Relaxed structures from a DFT study of interstitial H in amorphous In-Ga-Zn oxide (In:Ga:Zn = 1:4:1)

They can include metastable forms and reference structures, such as a clean host or a free molecule. Learned potentials proposed many of the starting structures, and made any amorphous part.

A periodic cell (Ga48HIn12O102Zn12, charge +1), relaxed in r2SCAN:
175
Lattice="12.9534 0 0 0 12.9534 0 0 0 12.9534" pbc="T T T"
O 6.71 0.413 0.034
Zn 0.464 0.343 0.076
O 12.238 5.211 0.075
O 3.587 12.009 0.102
O 4.732 5.419 0.178
O 1.776 8.981 0.409
Ga 0.321 10.08 0.393
O 8.854 9.099 0.501
O 9.948 6.499 0.744
O 2.732 3.388 0.918
Ga 2.934 5.319 1.138
Zn 10.605 8.29 1.259
O 7.375 6.363 1.38
Zn 7.354 9.945 1.456
In 7.191 1.793 1.675
O 5.852 3.351 1.725
O 10.261 3.68 1.711
Zn 5.5 6.774 1.718
Ga 9.641 12.46 1.663
O 1.157 0.26 1.838
O 9.154 1.278 1.963
In 12.39 4.644 2.013
In 2.765 11.826 1.986
Zn 2.845 8.548 2.051
O 11.335 0.091 2.187
O 3.623 6.721 2.207
O 0.587 10.728 2.178
O 12.707 2.618 2.321
O 8.239 11.493 2.328
In 1.857 2.206 2.42
Ga 10.893 2.008 2.511
O 1.474 5.112 2.478
In 9.214 5.415 2.545
O 3.737 10.163 2.52
O 6.356 8.825 2.771
O 11.178 8.78 2.956
Ga 12.758 12.278 3.05
O 3.405 0.629 3.084
O 1.431 7.963 3.255
O 6.522 0.758 3.409
Zn 6.039 4.357 3.383
O 11.283 5.634 3.453
O 8.902 7.199 3.65
O 7.978 4.089 3.824
Ga 1.893 6.315 3.818
In 0.015 9.312 3.776
Ga 4.864 1.39 3.894
Ga 7.145 7.588 3.893
Zn 5.015 9.844 3.904
Ga 7.651 12.261 3.882
O 5.872 6.226 4.018
O 4.594 3.187 4.066
Ga 10.049 8.452 4.349
O 11.079 2.035 4.377
O 1.723 2.778 4.421
O 11.903 11.187 4.398
O 0.746 0.009 4.617
O 6.583 11.091 4.81
Zn 0.017 1.965 4.883
O 3.213 5.537 4.903
O 9.126 12.697 4.877
O 9.231 9.936 4.999
Ga 3.142 3.7 5.082
Ga 11.878 6.096 5.109
O 4.05 8.385 5.096
Zn 2.663 12.821 5.059
O 3.696 11.133 5.245
O 0.756 6.249 5.389
Ga 4.61 6.662 5.377
O 1.13 9.871 5.487
O 4.405 0.833 5.638
Ga 9.99 1.233 5.581
Ga 8.06 3.875 5.647
O 11.301 7.816 5.585
O 7.205 8.14 5.675
Ga 2.913 9.571 5.936
Ga 0.167 11.44 5.886
Ga 10.148 11.352 5.944
Ga 7.591 9.918 6.077
O 8.893 2.416 6.45
O 6.307 3.347 6.356
O 11.365 4.873 6.37
In 5.323 11.939 6.376
O 8.467 5.436 6.5
H 5.932 4.207 6.652
O 10.805 0.116 6.804
O 12.797 2.096 6.84
O 3.498 3.222 6.819
O 5.407 5.957 6.915
O 11.688 10.689 6.896
Ga 5.003 2.021 7.013
O 1.612 12.333 6.995
O 5.971 10.092 7.086
Ga 1.365 6.285 7.181
O 8.763 10.856 7.252
O 6.383 0.657 7.417
In 7.201 6.905 7.377
Ga 12.349 3.767 7.503
In 11.686 8.789 7.558
O 1.075 4.514 7.708
O 3.033 6.7 7.754
O 2.815 9.605 7.785
Ga 0.72 0.802 7.861
In 10.04 5.651 7.887
O 0.159 7.352 8.095
O 4.306 12.048 8.206
In 7.989 1.669 8.267
Ga 2.376 3.337 8.331
O 10.123 7.707 8.335
Ga 2.659 11.34 8.351
Ga 4.41 5.586 8.543
Ga 10.973 0.17 8.726
O 4.425 1.714 8.782
O 7.291 8.492 8.756
O 12.716 12.548 8.849
O 11.301 4.347 8.912
Ga 6.054 9.903 8.888
O 5.97 4.239 8.955
Ga 8.548 11.288 9.03
O 9.155 0.09 9.064
O 1.51 1.908 9.057
O 8.288 6.129 9.137
Zn 3.45 8.232 9.148
Ga 5.489 0.096 9.29
O 8.655 3.353 9.298
O 3.454 4.244 9.464
O 6.778 11.532 9.483
O 11.408 1.8 9.584
O 12.473 9.548 9.648
Ga 8.849 8.004 9.727
Ga 4.934 3.053 9.925
Ga 7.492 4.682 9.91
O 4.763 6.778 9.886
Ga 0.255 7.877 9.902
O 1.949 11.577 10.026
O 6.684 1.503 10.068
Ga 10.34 3.216 10.078
O 4.777 9.558 10.128
O 9.089 9.891 10.138
Ga 12.935 11.265 10.281
O 1.982 8.062 10.44
O 11.081 11.839 10.583
Zn 0.249 2.044 10.658
O 12.455 6.512 10.901
O 4.649 12.681 10.919
O 1.258 3.659 11.285
O 9.537 7.368 11.362
Ga 2.848 12.49 11.376
O 10.074 4.414 11.462
O 6.66 5.034 11.501
O 9.417 1.638 11.571
Ga 5.382 6.468 11.601
Ga 10.697 0.311 11.721
Ga 7.572 1.422 11.655
O 4.585 2.927 11.737
O 2.009 1.127 11.842
Ga 0.63 5.294 11.803
O 6.787 7.782 11.822
Ga 5.534 9.184 11.775
In 10.086 10.162 11.905
Ga 10.829 6.058 11.993
Ga 2.737 2.83 12.104
O 12.11 1.363 12.182
Ga 2.514 7.851 12.154
O 0.495 11.492 12.159
O 4.313 7.967 12.464
Ga 5.4 12.153 12.538
O 2.075 6.1 12.609
O 7.545 2.928 12.773
Zn 9.543 3.265 12.92
Ga 5.869 3.933 12.889
Ga 8.277 7.34 12.933
O 11.688 9.284 12.911
O 6.153 10.512 12.857
O 9.857 12.032 12.872

A periodic cell (Ga48HIn12O102Zn12, charge +1), relaxed in HSE06:
175
Lattice="12.9534 0 0 0 12.9534 0 0 0 12.9534" pbc="T T T"
Zn 0.49 0.326 0.045
O 6.704 0.403 0.019
O 12.246 5.23 0.094
O 3.588 12.013 0.083
O 4.738 5.411 0.178
O 1.761 8.958 0.395
Ga 0.326 10.074 0.367
O 8.855 9.098 0.507
O 9.954 6.507 0.758
O 2.721 3.389 0.925
Ga 2.928 5.325 1.139
Zn 10.605 8.301 1.284
O 7.388 6.365 1.392
Zn 7.358 9.956 1.463
In 7.183 1.767 1.651
O 5.878 3.344 1.72
O 10.252 3.683 1.719
Zn 5.506 6.755 1.714
Ga 9.653 12.473 1.675
O 1.173 0.271 1.819
O 9.146 1.284 1.961
In 12.39 4.645 2.018
Zn 2.848 8.552 2.036
In 2.783 11.846 1.965
O 0.604 10.748 2.133
O 11.335 0.113 2.207
O 3.629 6.722 2.19
O 12.703 2.631 2.343
O 8.256 11.504 2.341
In 1.848 2.205 2.415
Ga 10.884 2.022 2.53
O 1.464 5.135 2.47
O 3.719 10.181 2.521
In 9.228 5.427 2.561
O 6.372 8.844 2.794
O 11.213 8.733 2.992
Ga 12.779 12.295 3.027
O 3.412 0.63 3.075
O 1.453 7.973 3.265
O 6.522 0.749 3.39
Zn 6.069 4.343 3.39
O 11.286 5.619 3.457
O 8.908 7.218 3.647
In 0.056 9.346 3.725
Ga 1.882 6.318 3.821
Ga 4.87 1.383 3.887
O 7.998 4.115 3.853
Ga 7.152 7.593 3.899
Zn 5.004 9.841 3.9
Ga 7.658 12.266 3.891
O 5.877 6.233 4.013
O 4.616 3.178 4.069
O 11.963 11.176 4.346
O 11.069 2.033 4.391
O 1.735 2.79 4.399
Ga 10.06 8.455 4.373
O 0.759 0.021 4.602
O 6.596 11.106 4.83
Zn 0.023 1.969 4.876
O 3.211 5.538 4.893
O 9.121 12.697 4.904
O 9.245 9.942 5.022
Ga 3.157 3.7 5.063
Ga 11.869 6.095 5.11
O 4.058 8.386 5.106
Zn 2.674 12.819 5.057
O 3.706 11.133 5.255
O 0.745 6.257 5.387
Ga 4.612 6.661 5.365
O 1.145 9.868 5.468
O 4.425 0.826 5.629
Ga 9.989 1.232 5.597
O 11.24 7.77 5.64
Ga 8.066 3.877 5.668
O 7.223 8.138 5.684
Ga 2.919 9.573 5.934
Ga 0.175 11.428 5.853
Ga 10.115 11.359 6
Ga 7.59 9.918 6.08
O 6.307 3.351 6.37
O 11.355 4.87 6.365
In 5.327 11.933 6.383
O 8.884 2.408 6.464
O 8.463 5.437 6.519
H 5.942 4.2 6.69
O 10.785 0.111 6.828
O 12.785 2.097 6.835
O 3.484 3.2 6.797
O 11.691 10.672 6.85
O 5.399 5.983 6.921
Ga 5.003 2.015 7.007
O 1.591 12.332 6.989
O 5.98 10.094 7.093
Ga 1.35 6.287 7.18
O 8.759 10.834 7.283
O 6.383 0.656 7.42
In 7.198 6.905 7.378
Ga 12.332 3.767 7.494
In 11.683 8.791 7.558
O 1.056 4.515 7.694
O 3.014 6.7 7.755
O 2.82 9.62 7.779
Ga 0.702 0.799 7.853
In 10.048 5.684 7.868
O 0.152 7.36 8.094
O 4.299 12.066 8.194
In 7.985 1.658 8.277
Ga 2.362 3.338 8.3
Ga 2.657 11.352 8.335
O 10.143 7.711 8.372
Ga 4.394 5.603 8.54
Ga 10.963 0.182 8.751
O 4.436 1.724 8.776
O 7.299 8.48 8.762
O 11.273 4.356 8.887
Ga 6.067 9.892 8.89
O 12.702 12.557 8.851
O 1.499 1.914 9.032
O 5.952 4.253 8.956
O 9.146 0.083 9.065
O 8.291 6.123 9.128
Ga 8.547 11.282 9.056
Zn 3.432 8.239 9.151
Ga 5.493 0.099 9.281
O 8.633 3.333 9.328
O 3.436 4.246 9.43
O 6.776 11.522 9.481
O 11.396 1.82 9.58
O 12.477 9.55 9.634
Ga 8.852 7.995 9.739
Ga 4.904 3.074 9.911
Ga 7.479 4.684 9.897
O 4.742 6.77 9.899
Ga 0.241 7.873 9.9
O 1.949 11.594 10.009
O 6.69 1.481 10.063
Ga 10.333 3.237 10.066
O 4.793 9.543 10.126
O 9.085 9.886 10.169
Ga 12.928 11.265 10.266
O 1.964 8.062 10.441
Zn 0.247 2.051 10.649
O 11.072 11.846 10.579
O 12.452 6.512 10.912
O 4.656 12.67 10.906
O 1.251 3.66 11.298
O 9.519 7.341 11.373
Ga 2.86 12.498 11.351
O 10.109 4.396 11.478
O 6.652 5.024 11.491
Ga 7.572 1.415 11.644
O 9.412 1.612 11.594
Ga 5.381 6.458 11.604
Ga 10.701 0.305 11.732
O 4.568 2.943 11.723
O 2.026 1.128 11.831
Ga 0.624 5.294 11.813
O 6.778 7.77 11.846
Ga 5.532 9.169 11.776
In 10.076 10.166 11.927
Ga 10.825 6.053 12.01
Ga 2.729 2.835 12.111
Ga 2.512 7.838 12.144
O 0.491 11.477 12.132
O 12.123 1.342 12.168
O 4.304 7.962 12.455
Ga 5.401 12.142 12.522
O 2.079 6.088 12.6
O 7.536 2.914 12.762
Zn 9.536 3.251 12.923
Ga 5.87 3.925 12.883
Ga 8.281 7.337 12.945
O 11.676 9.297 12.922
O 6.141 10.503 12.854
O 9.889 12.022 12.894

A periodic cell (Ga48HIn12O102Zn12, charge +1), relaxed in r2SCAN:
175
Lattice="12.9534 0 0 0 12.9534 0 0 0 12.9534" pbc="T T T"
Zn 0.463 0.346 0.047
O 12.227 5.182 0.038
O 3.592 12.008 0.066
O 4.735 5.421 0.173
O 1.767 8.984 0.394
Ga 0.315 10.085 0.374
O 8.853 9.098 0.489
O 9.954 6.497 0.727
O 2.736 3.399 0.884
Ga 2.931 5.33 1.116
Zn 10.606 8.289 1.242
O 7.381 6.346 1.369
Zn 7.353 9.948 1.439
In 7.194 1.78 1.648
Ga 9.649 12.459 1.64
O 5.836 3.332 1.718
O 10.255 3.683 1.693
Zn 5.504 6.784 1.716
O 1.166 0.26 1.806
O 9.163 1.278 1.935
In 12.393 4.652 1.987
Zn 2.843 8.554 2.032
In 2.777 11.834 1.953
O 11.347 0.09 2.152
O 3.62 6.725 2.193
O 0.591 10.732 2.156
O 12.715 2.624 2.268
O 8.253 11.489 2.311
In 1.86 2.206 2.374
Ga 10.907 2.007 2.478
O 1.473 5.123 2.452
In 9.216 5.412 2.535
O 3.746 10.169 2.486
O 6.356 8.815 2.747
O 11.183 8.784 2.937
O 3.426 0.65 3.034
Ga 12.768 12.283 3.025
O 1.436 7.966 3.241
O 6.537 0.742 3.381
Zn 6.055 4.364 3.361
O 11.286 5.63 3.433
O 8.911 7.202 3.627
O 7.973 4.083 3.84
Ga 1.907 6.317 3.8
In 0.02 9.318 3.753
Ga 4.883 1.379 3.867
Ga 7.155 7.591 3.879
Zn 5.011 9.835 3.88
Ga 7.666 12.251 3.869
O 5.879 6.233 3.997
O 4.7 3.172 4.162
O 11.119 2.023 4.339
Ga 10.055 8.456 4.331
O 1.759 2.788 4.372
O 11.913 11.199 4.375
O 0.766 0.015 4.584
O 6.593 11.079 4.793
Zn 0.056 1.972 4.856
O 3.229 5.532 4.881
O 9.136 12.703 4.863
O 9.242 9.944 4.979
Zn 2.67 12.807 5.034
Ga 3.174 3.698 5.064
Ga 11.883 6.096 5.088
O 4.043 8.383 5.063
O 3.696 11.117 5.217
O 0.761 6.245 5.369
Ga 4.621 6.666 5.36
Ga 10.031 1.234 5.55
O 1.127 9.872 5.468
O 4.412 0.796 5.603
O 11.303 7.814 5.565
Ga 8.053 3.872 5.66
O 7.233 8.142 5.657
Ga 2.907 9.56 5.915
Ga 0.169 11.444 5.865
Ga 10.152 11.357 5.931
Ga 7.602 9.918 6.062
O 8.959 2.428 6.422
O 11.368 4.88 6.355
In 5.319 11.903 6.361
O 8.456 5.433 6.508
O 6.418 3.242 6.595
O 10.829 0.111 6.781
O 12.807 2.102 6.81
O 3.474 3.173 6.793
O 5.383 6.063 6.936
O 11.693 10.688 6.872
Ga 4.974 1.969 6.985
O 1.61 12.336 6.97
O 5.981 10.069 7.079
Ga 1.343 6.285 7.169
O 8.771 10.853 7.239
H 6.258 3.892 7.337
O 6.371 0.582 7.417
In 7.205 6.921 7.37
Ga 12.345 3.765 7.487
In 11.681 8.793 7.536
O 1.07 4.513 7.7
Ga 0.718 0.806 7.838
O 2.994 6.719 7.759
O 2.804 9.607 7.763
In 10.046 5.66 7.872
O 0.135 7.348 8.084
In 7.969 1.68 8.189
O 4.295 12.037 8.189
Ga 2.377 3.336 8.312
O 10.115 7.718 8.31
Ga 2.647 11.341 8.331
Ga 4.387 5.63 8.519
Ga 10.968 0.171 8.71
O 4.43 1.712 8.762
O 7.29 8.491 8.765
O 12.717 12.552 8.826
O 5.991 4.284 8.915
O 11.299 4.347 8.898
Ga 6.057 9.899 8.886
O 9.142 0.109 9.019
O 1.511 1.906 9.038
Ga 8.549 11.302 9.013
O 8.304 6.138 9.133
Zn 3.435 8.252 9.14
Ga 5.499 0.088 9.258
O 8.646 3.351 9.26
O 3.48 4.244 9.421
O 6.781 11.526 9.487
O 11.409 1.805 9.556
O 12.46 9.557 9.63
Ga 8.857 8.013 9.714
Ga 4.96 3.058 9.887
Ga 7.52 4.693 9.909
O 4.731 6.787 9.894
Ga 0.241 7.886 9.887
O 6.677 1.537 10.032
O 1.945 11.581 10.01
Ga 10.325 3.21 10.052
O 4.773 9.563 10.122
O 9.097 9.901 10.119
Ga 12.927 11.273 10.259
O 1.965 8.084 10.428
O 11.066 11.861 10.544
Zn 0.246 2.051 10.631
O 12.448 6.519 10.887
O 4.659 12.693 10.891
O 1.265 3.668 11.245
Ga 2.859 12.505 11.343
O 10.04 4.425 11.427
O 9.538 7.379 11.352
O 9.416 1.653 11.543
O 6.637 5.02 11.472
Ga 7.568 1.441 11.617
Ga 5.37 6.466 11.595
Ga 10.693 0.321 11.697
O 4.588 2.939 11.702
O 2.013 1.134 11.821
Ga 0.628 5.295 11.777
O 6.777 7.772 11.827
Ga 5.528 9.18 11.768
In 10.082 10.163 11.889
Ga 10.822 6.056 11.97
Ga 2.741 2.84 12.069
Ga 2.507 7.859 12.136
O 0.468 11.496 12.137
O 12.108 1.371 12.157
O 4.303 7.972 12.463
Ga 5.408 12.153 12.505
O 2.069 6.105 12.586
O 7.54 2.934 12.76
O 6.156 10.513 12.839
O 9.858 12.036 12.846
O 6.717 0.417 12.948
Zn 9.54 3.279 12.9
Ga 5.859 3.927 12.878
Ga 8.277 7.338 12.925
O 11.683 9.286 12.893

A periodic cell (Ga48HIn12O102Zn12, charge +1), relaxed in HSE06:
175
Lattice="12.9534 0 0 0 12.9534 0 0 0 12.9534" pbc="T T T"
Zn 0.492 0.33 0.019
O 12.237 5.2 0.06
O 3.596 12.015 0.052
O 4.742 5.412 0.17
Ga 0.322 10.08 0.349
O 1.752 8.959 0.382
O 8.855 9.099 0.493
O 9.96 6.505 0.742
O 2.726 3.398 0.892
Ga 2.927 5.333 1.117
Zn 10.606 8.302 1.267
O 7.394 6.353 1.381
Zn 7.358 9.961 1.443
In 7.185 1.758 1.625
Ga 9.659 12.477 1.65
O 5.864 3.329 1.71
O 10.248 3.687 1.705
Zn 5.511 6.76 1.706
O 1.181 0.271 1.791
O 9.154 1.288 1.937
In 2.797 11.856 1.935
In 12.393 4.653 1.995
Zn 2.846 8.556 2.017
O 0.606 10.751 2.114
O 11.344 0.114 2.177
O 3.629 6.726 2.175
O 12.711 2.637 2.302
O 8.266 11.503 2.319
In 1.852 2.208 2.375
O 1.465 5.144 2.447
Ga 10.896 2.023 2.502
O 3.724 10.187 2.491
In 9.231 5.423 2.551
O 6.373 8.838 2.769
O 3.43 0.651 3.032
O 11.219 8.733 2.975
Ga 12.786 12.299 3.005
O 1.457 7.975 3.252
O 6.534 0.736 3.363
Zn 6.083 4.349 3.369
O 11.289 5.617 3.439
O 8.916 7.218 3.625
In 0.06 9.351 3.703
Ga 1.891 6.319 3.805
Ga 4.888 1.376 3.863
O 7.99 4.109 3.867
Ga 7.161 7.596 3.881
Zn 5.002 9.835 3.875
Ga 7.671 12.258 3.875
O 5.882 6.24 3.991
O 4.702 3.168 4.145
O 11.969 11.188 4.328
O 11.102 2.025 4.36
O 1.763 2.801 4.356
Ga 10.065 8.457 4.357
O 0.776 0.027 4.572
O 6.605 11.097 4.81
Zn 0.055 1.975 4.851
O 3.225 5.535 4.874
O 9.13 12.703 4.885
Ga 3.183 3.699 5.048
O 9.253 9.95 4.996
Zn 2.681 12.809 5.034
Ga 11.871 6.096 5.091
O 4.05 8.388 5.069
O 3.707 11.123 5.228
Ga 4.622 6.669 5.346
O 0.748 6.254 5.369
O 1.143 9.872 5.446
O 4.433 0.795 5.597
Ga 10.021 1.233 5.569
O 11.238 7.769 5.623
Ga 8.053 3.872 5.681
O 7.252 8.139 5.663
Ga 0.177 11.432 5.835
Ga 2.914 9.566 5.912
Ga 10.122 11.363 5.978
Ga 7.601 9.918 6.062
O 8.934 2.414 6.44
O 11.36 4.878 6.352
In 5.327 11.903 6.367
O 8.455 5.432 6.526
O 6.394 3.263 6.579
O 10.804 0.107 6.806
O 12.794 2.102 6.808
O 3.46 3.153 6.772
O 11.695 10.671 6.827
O 5.373 6.099 6.938
Ga 4.979 1.97 6.98
O 1.59 12.335 6.964
O 5.989 10.074 7.081
Ga 1.327 6.287 7.169
H 6.245 3.889 7.336
O 8.769 10.83 7.265
O 6.375 0.59 7.418
In 7.204 6.919 7.369
Ga 12.33 3.765 7.478
In 11.675 8.797 7.541
O 1.054 4.513 7.686
Ga 0.701 0.803 7.831
O 2.974 6.72 7.759
O 2.81 9.622 7.755
In 10.056 5.689 7.857
O 0.127 7.355 8.083
In 7.973 1.659 8.214
O 4.29 12.058 8.174
Ga 2.364 3.337 8.282
Ga 2.648 11.352 8.316
O 10.139 7.718 8.353
Ga 4.372 5.647 8.511
Ga 10.961 0.178 8.735
O 4.442 1.722 8.756
O 7.303 8.481 8.765
O 12.706 12.556 8.826
O 5.98 4.282 8.902
O 11.272 4.349 8.874
Ga 6.07 9.887 8.882
O 9.138 0.093 9.03
O 1.5 1.913 9.015
Ga 8.547 11.288 9.036
O 8.306 6.131 9.123
Zn 3.418 8.257 9.143
Ga 5.503 0.091 9.251
O 8.628 3.329 9.292
O 3.466 4.248 9.385
O 6.78 11.514 9.48
O 11.395 1.815 9.565
O 12.468 9.556 9.617
Ga 8.86 8.002 9.729
Ga 4.933 3.079 9.874
Ga 7.505 4.692 9.89
O 4.717 6.776 9.9
Ga 0.229 7.878 9.886
O 6.684 1.509 10.03
Ga 10.321 3.229 10.045
O 1.948 11.597 9.992
O 4.79 9.545 10.114
O 9.094 9.894 10.151
Ga 12.925 11.271 10.246
O 1.95 8.079 10.429
O 11.067 11.864 10.548
Zn 0.247 2.058 10.626
O 12.446 6.516 10.899
O 4.665 12.679 10.879
O 1.261 3.669 11.259
Ga 2.871 12.508 11.322
O 10.077 4.407 11.447
O 9.519 7.348 11.363
O 6.625 5.007 11.455
Ga 7.571 1.431 11.61
O 9.412 1.629 11.566
Ga 5.371 6.457 11.593
Ga 10.702 0.32 11.705
O 4.573 2.954 11.686
O 2.032 1.134 11.81
Ga 0.622 5.294 11.788
O 6.769 7.76 11.847
Ga 5.526 9.165 11.766
In 10.074 10.174 11.912
Ga 10.82 6.05 11.99
O 12.125 1.353 12.149
Ga 2.735 2.843 12.076
Ga 2.505 7.845 12.127
O 0.477 11.481 12.113
O 4.295 7.966 12.448
Ga 5.41 12.142 12.491
O 2.074 6.093 12.579
O 7.532 2.92 12.748
O 6.144 10.504 12.834
O 6.713 0.407 12.937
Zn 9.534 3.263 12.906
Ga 5.86 3.918 12.868
Ga 8.283 7.338 12.936
O 11.672 9.304 12.906
O 9.89 12.034 12.867

A periodic cell (Ga48HIn12O102Zn12, charge +1), relaxed in r2SCAN:
175
Lattice="12.9534 0 0 0 12.9534 0 0 0 12.9534" pbc="T T T"
O 12.197 5.178 0.036
O 4.708 5.438 0.109
O 3.668 12.061 0.062
O 1.76 9.005 0.372
Ga 0.297 10.105 0.377
O 8.843 9.119 0.523
O 9.946 6.538 0.756
O 2.656 3.433 0.934
Ga 2.879 5.357 1.111
O 7.355 6.402 1.343
Zn 10.594 8.31 1.348
Zn 7.348 9.984 1.469
O 1.253 0.255 1.571
Ga 9.671 12.467 1.638
In 7.21 1.824 1.65
O 5.875 3.394 1.703
O 10.236 3.703 1.696
Zn 5.491 6.73 1.674
O 9.178 1.292 1.887
In 2.835 11.88 1.931
In 12.383 4.647 1.986
Zn 2.862 8.588 2.005
O 3.636 6.774 2.111
O 0.627 10.775 2.124
O 11.353 0.092 2.185
O 12.689 2.624 2.232
O 8.254 11.532 2.327
O 1.391 5.321 2.382
Ga 10.897 2.019 2.484
In 1.821 2.112 2.471
In 9.221 5.439 2.537
O 3.775 10.199 2.454
O 6.363 8.906 2.793
O 3.518 0.705 2.922
O 11.227 8.858 3.031
Ga 12.893 12.41 2.961
O 1.541 8.084 3.337
O 6.569 0.819 3.411
Zn 6.051 4.386 3.372
O 11.258 5.632 3.431
O 8.909 7.277 3.576
O 7.987 4.124 3.806
Ga 1.829 6.368 3.82
In 0.107 9.431 3.771
Ga 4.886 1.423 3.872
Ga 7.147 7.629 3.854
Zn 4.959 9.843 3.908
Ga 7.658 12.299 3.887
O 5.872 6.27 3.975
O 0.968 0.542 4.087
O 4.64 3.221 4.096
O 11.068 2.092 4.348
O 1.655 3.129 4.321
Ga 10.046 8.488 4.378
O 12.267 11.341 4.423
Zn 0.038 2.127 4.845
O 3.212 5.621 4.837
O 6.555 11.149 4.814
O 9.13 12.721 4.902
Ga 3.16 3.786 5.044
O 9.215 9.982 5.013
Zn 2.555 12.843 5.033
Ga 11.811 6.05 5.106
O 4.075 8.442 5.156
O 3.59 11.127 5.23
Ga 4.614 6.705 5.348
O 0.692 6.239 5.359
O 4.367 0.836 5.597
Ga 10.067 1.241 5.582
Ga 8.098 3.868 5.619
O 11.167 7.719 5.644
O 7.22 8.149 5.655
O 1.05 9.668 5.735
Ga 2.888 9.58 6.035
Ga 7.531 9.941 6.039
Ga 0.123 11.271 6.096
Ga 10.008 11.391 6.069
O 6.354 3.313 6.349
O 8.935 2.418 6.427
O 11.333 4.835 6.384
In 5.216 11.931 6.357
O 8.48 5.432 6.479
H 5.969 4.182 6.604
O 1.39 12.49 6.614
O 10.786 0.08 6.839
O 12.707 2.089 6.788
O 3.52 3.273 6.781
O 5.434 5.941 6.858
O 11.537 10.596 6.881
Ga 4.99 2.026 6.965
Ga 1.316 6.209 7.133
O 5.921 10.087 7.064
In 7.214 6.897 7.34
O 8.655 10.856 7.295
O 6.364 0.638 7.393
Ga 12.301 3.719 7.527
In 11.674 8.697 7.526
O 1.036 4.461 7.69
O 3.022 6.516 7.66
Ga 0.71 0.785 7.755
In 10.024 5.623 7.903
O 2.943 9.45 7.884
O 0.171 7.307 8.088
In 7.989 1.683 8.205
O 4.286 12.029 8.236
Ga 2.379 3.325 8.293
O 10.128 7.67 8.387
Ga 4.469 5.473 8.473
O 4.417 1.709 8.733
Ga 11.004 0.13 8.769
O 7.28 8.468 8.756
Ga 6.135 9.899 8.849
O 12.792 12.489 8.795
O 5.971 4.201 8.933
O 11.302 4.356 8.948
O 9.14 0.123 9.038
O 1.498 1.884 8.961
Zn 3.354 7.907 9.046
O 8.257 6.127 9.118
Ga 3.322 10.762 9.077
Ga 8.569 11.321 9.083
Ga 5.523 0.119 9.225
O 8.662 3.358 9.256
O 3.46 4.207 9.448
O 11.429 1.816 9.492
O 6.788 11.521 9.509
O 12.458 9.537 9.61
Ga 8.836 7.992 9.733
O 4.785 6.747 9.789
Ga 4.93 3.01 9.919
Ga 7.493 4.667 9.893
Ga 0.219 7.866 9.884
O 6.678 1.542 10.032
Ga 10.329 3.19 10.082
O 4.717 9.693 10.05
O 9.086 9.886 10.153
Ga 0.007 11.238 10.225
O 2.071 11.449 10.196
O 1.958 8.073 10.394
O 11.045 11.894 10.463
Zn 0.262 2.075 10.56
O 12.415 6.535 10.902
O 4.705 12.697 10.869
O 1.249 3.682 11.231
O 10.018 4.437 11.432
O 9.501 7.378 11.375
Ga 2.918 12.6 11.383
O 9.433 1.668 11.514
O 6.65 5.056 11.466
Ga 5.37 6.485 11.543
Ga 7.587 1.462 11.61
Ga 10.692 0.312 11.681
O 2.017 1.19 11.74
O 4.573 2.923 11.737
Ga 0.59 5.293 11.773
O 6.758 7.831 11.766
Ga 5.501 9.228 11.75
In 10.082 10.128 11.923
Ga 10.796 6.063 11.999
O 12.091 1.403 12.08
Ga 2.713 2.89 12.121
Ga 2.465 7.862 12.119
O 0.32 11.482 12.098
O 4.274 7.993 12.329
O 2.048 6.11 12.545
Ga 5.463 12.189 12.497
O 7.541 2.955 12.735
O 6.174 10.531 12.814
O 9.893 12.025 12.84
Zn 0.449 0.361 12.866
Zn 9.537 3.297 12.91
Ga 5.856 3.955 12.859
Ga 8.256 7.38 12.923
O 6.772 0.431 12.951
O 11.667 9.261 12.951
